Relaxed surfaces of Li2IrSi3 (P63/mmc)

Miller indices refer to the conventional cell with roughly a = 5.0 Å, c = 7.9 Å. A slab's termination, or an adsorbate's site, needn't be the most stable one. Unless it was free, the lattice is the bulk crystal's, which may come from another functional.

A (10-10) slab (6 Ir, 12 Li and 18 Si atoms), relaxed in r2SCAN:
36
Lattice="4.9825 0 0 0 7.8697 0 0 0 25.9022" pbc="T T F"
Si 2.491 5.902 7.178
Li 0 4.329 7.416
Li 0 7.475 7.416
Si 1.179 1.967 8.041
Si 3.804 1.967 8.041
Ir 2.491 0.01 8.538
Ir 2.491 3.925 8.538
Si 1.195 5.902 9.346
Si 3.787 5.902 9.346
Si 2.491 1.967 10.134
Li 0 0.475 10.168
Li 0 3.46 10.168
Si 0 5.902 11.437
Li 2.491 4.418 11.512
Li 2.491 7.387 11.512
Si 1.296 1.967 12.243
Si 3.686 1.967 12.243
Ir 0 0 12.951
Ir 0 3.935 12.951
Si 1.296 5.902 13.659
Si 3.686 5.902 13.659
Li 2.491 0.483 14.39
Li 2.491 3.452 14.39
Si 0 1.967 14.465
Li 0 4.41 15.734
Li 0 7.395 15.734
Si 2.491 5.902 15.768
Si 1.195 1.967 16.556
Si 3.787 1.967 16.556
Ir 2.491 3.944 17.364
Ir 2.491 7.86 17.364
Si 1.179 5.902 17.861
Si 3.804 5.902 17.861
Li 0 0.394 18.487
Li 0 3.54 18.487
Si 2.491 1.967 18.724

A (11-20) slab (10 Ir, 20 Li and 30 Si atoms), relaxed in r2SCAN:
60
Lattice="7.8697 0 0 0 8.6299 0 0 0 26.8417" pbc="T T F"
Si 1.967 3.798 7.172
Si 5.902 4.832 7.172
Ir 0 4.315 8.438
Ir 3.935 4.315 8.438
Li 0.429 1.536 8.65
Li 3.506 1.536 8.65
Li 4.364 7.094 8.65
Li 7.441 7.094 8.65
Si 5.902 2.885 8.69
Si 1.967 5.745 8.69
Si 5.902 0.715 9.534
Si 1.967 7.915 9.534
Si 1.967 3.521 9.726
Si 5.902 5.109 9.726
Ir 0 0 10.912
Ir 3.935 0 10.912
Si 1.967 1.481 11.004
Li 4.396 2.908 11.014
Li 7.408 2.908 11.014
Li 0.462 5.722 11.014
Li 3.473 5.722 11.014
Si 5.902 7.149 11.004
Si 5.902 0.825 12.109
Si 1.967 3.547 12.147
Si 5.902 5.083 12.147
Si 1.967 7.805 12.109
Li 0.46 1.423 13.421
Li 3.475 1.423 13.421
Si 5.902 2.836 13.421
Ir 0 4.315 13.421
Ir 3.935 4.315 13.421
Si 1.967 5.793 13.421
Li 4.395 7.207 13.421
Li 7.41 7.207 13.421
Si 5.902 0.825 14.732
Si 1.967 3.547 14.694
Si 5.902 5.083 14.694
Si 1.967 7.805 14.732
Si 1.967 1.481 15.838
Li 4.396 2.908 15.828
Li 7.408 2.908 15.828
Li 0.462 5.722 15.828
Li 3.473 5.722 15.828
Si 5.902 7.149 15.838
Ir 0 0 15.93
Ir 3.935 0 15.93
Si 1.967 3.521 17.116
Si 5.902 5.109 17.116
Si 5.902 0.715 17.308
Si 1.967 7.915 17.308
Li 0.429 1.536 18.192
Li 3.506 1.536 18.192
Si 5.902 2.885 18.151
Si 1.967 5.745 18.151
Li 4.364 7.094 18.192
Li 7.441 7.094 18.192
Ir 0 4.315 18.403
Ir 3.935 4.315 18.403
Si 1.967 3.798 19.67
Si 5.902 4.832 19.67

A (21-30) slab (14 Ir, 28 Li and 42 Si atoms), relaxed in r2SCAN:
84
Lattice="7.8697 0 0 0 13.1825 0 0 0 26.8951" pbc="T T F"
Si 5.902 9.76 7.228
Si 1.967 8.752 7.406
Li 4.334 12.263 8.243
Li 7.47 12.263 8.243
Ir 3.937 9.455 8.562
Ir 7.867 9.455 8.562
Si 1.967 10.926 8.588
Si 5.902 1.307 8.801
Si 5.902 8.078 9.047
Li 0.43 6.747 9.232
Li 3.505 6.747 9.232
Si 1.967 13.149 9.237
Si 5.902 10.461 9.69
Li 4.349 3.708 9.806
Li 7.456 3.708 9.806
Si 1.967 8.912 9.973
Si 1.967 2.397 10.162
Si 5.902 6.047 10.218
Ir 0.023 1.002 10.253
Ir 3.912 1.002 10.253
Si 1.967 4.744 10.425
Si 5.902 12.719 10.541
Li 0.476 11.308 10.867
Li 3.459 11.308 10.867
Si 5.902 1.987 11.253
Li 4.394 8.541 11.316
Li 7.41 8.541 11.316
Si 1.967 7.104 11.61
Si 1.967 0.42 11.667
Ir 3.941 5.632 11.739
Ir 7.864 5.632 11.739
Si 5.902 10.885 12.042
Si 5.902 4.205 12.158
Si 1.967 9.349 12.352
Li 0.405 2.741 12.471
Li 3.53 2.741 12.471
Si 5.902 6.718 12.703
Li 4.408 0.018 12.954
Li 7.396 0.018 12.954
Si 1.967 4.942 12.978
Si 1.967 11.823 13.241
Ir 0 10.358 13.448
Ir 3.935 10.358 13.448
Si 5.902 8.892 13.654
Si 5.902 2.59 13.917
Li 0.474 7.514 13.941
Li 3.461 7.514 13.941
Si 1.967 0.815 14.192
Li 4.34 4.792 14.424
Li 7.465 4.792 14.424
Si 5.902 11.366 14.543
Si 1.967 3.328 14.737
Si 1.967 9.83 14.853
Ir 0.006 1.9 15.156
Ir 3.929 1.9 15.156
Si 5.902 7.113 15.228
Si 5.902 0.429 15.285
Si 1.967 5.546 15.642
Li 0.459 12.174 15.579
Li 3.476 12.174 15.579
Li 4.41 9.407 16.028
Li 7.394 9.407 16.028
Si 1.967 7.996 16.355
Si 5.902 2.789 16.47
Ir 3.958 6.531 16.642
Ir 7.847 6.531 16.642
Si 1.967 1.486 16.677
Si 5.902 5.136 16.733
Si 5.902 11.803 16.922
Li 0.414 3.825 17.089
Li 3.521 3.825 17.089
Si 1.967 10.255 17.205
Li 4.364 0.786 17.663
Li 7.44 0.786 17.663
Si 5.902 7.566 17.658
Si 1.967 12.637 17.848
Si 1.967 6.226 18.094
Si 5.902 9.789 18.307
Ir 0.002 11.26 18.334
Ir 3.932 11.26 18.334
Li 0.4 8.453 18.652
Li 3.535 8.453 18.652
Si 5.902 11.964 19.489
Si 1.967 10.955 19.667

A (20-21) slab (10 Ir, 20 Li and 30 Si atoms), relaxed in r2SCAN with the first 28 atoms held:
60
Lattice="4.9825 0 0 2.4913 16.3202 0 0 0 26.4575" pbc="T T F"
Si 3.77 11.946 10.941
Si 6.195 11.946 10.941
Li 4.983 9.421 10.975
Li 2.491 5.246 11.321
Ir 4.983 1.513 11.789
Li 4.983 14.1 12.257
Si 1.278 7.401 12.638
Si 3.704 7.401 12.638
Li 2.491 9.925 12.604
Si 2.491 15.546 12.693
Ir 4.983 5.308 12.83
Si 1.278 3.215 13.021
Si 3.704 3.215 13.021
Si 4.983 11.391 12.967
Li 2.491 0.691 13.055
Li 2.491 12.836 13.402
Ir 4.983 9.103 13.87
Li 2.491 5.37 14.338
Li 4.983 1.195 14.685
Si 3.704 14.99 14.719
Si 6.261 14.99 14.719
Si 4.983 6.815 14.774
Ir 4.983 12.898 14.91
Si 2.491 2.66 15.047
Li 2.491 8.281 15.136
Si 3.704 10.805 15.102
Si 6.261 10.805 15.102
Li 4.983 4.105 15.483
Li 4.983 6.303 7.464
Si 3.802 8.506 8.532
Si 6.163 8.506 8.532
Li 4.983 10.941 8.619
Ir 2.491 6.493 8.76
Si 1.261 4.431 8.904
Si 3.721 4.431 8.904
Si 2.491 12.533 8.854
Li 4.983 14.027 9.434
Ir 2.491 10.254 9.603
Li 4.983 6.501 10.287
Li 2.491 2.317 10.471
Si 2.491 8.003 10.628
Ir 2.491 14.104 10.656
Si 3.812 16.141 10.656
Si 6.153 16.141 10.656
Si 4.983 3.755 10.824
Ir 2.491 0.361 16.041
Li 2.491 12.931 16.249
Li 4.983 8.916 16.645
Si 1.193 6.244 16.786
Si 3.79 6.244 16.786
Si 4.983 14.386 16.819
Si 1.19 2.101 17.092
Si 3.792 2.101 17.092
Ir 2.491 4.139 17.126
Si 2.491 10.053 17.092
Li 2.491 15.955 17.069
Ir 2.491 7.91 17.899
Li 4.983 4.257 18.323
Si 2.491 5.782 18.903
Li 4.983 7.569 19.055
